Relaxed structures from a DFT study of gaseous Al(NCO)2; name: bis(isocyanato)aluminium

They can include metastable forms and fragments. An ion may have rearranged or come apart. Learned potentials proposed many of the starting structures.

The neutral form of Al(NCO)2 (1 Al, 2 C, 2 N and 2 O atoms, doublet), relaxed in ωB97X-D3(BJ):
7
pbc="F F F"
Al -0.929 -0.302 0.012
O -0.278 2.165 3.175
C -0.295 1.488 2.225
N -0.279 0.799 1.242
O 0.98 -1.946 -3.178
C 0.587 -1.393 -2.229
N 0.214 -0.81 -1.247

The cation of Al(NCO)2 (1 Al, 2 C, 2 N and 2 O atoms, charge +1, singlet), relaxed in ωB97X-D3(BJ):
7
pbc="F F F"
Al 0 0 0
O -0.662 2.183 3.328
C -0.471 1.565 2.385
N -0.266 0.906 1.38
O 0.662 -2.183 -3.328
C 0.471 -1.565 -2.385
N 0.267 -0.907 -1.379

The anion of Al(NCO)2 (1 Al, 2 C, 2 N and 2 O atoms, charge -1, singlet), relaxed in ωB97X-D3(BJ):
7
pbc="F F F"
Al -1.325 -0.4 -0.062
O -0.196 2.133 3.064
C -0.297 1.429 2.109
N -0.375 0.73 1.15
O 1.283 -1.82 -3.003
C 0.723 -1.301 -2.089
N 0.187 -0.771 -1.169
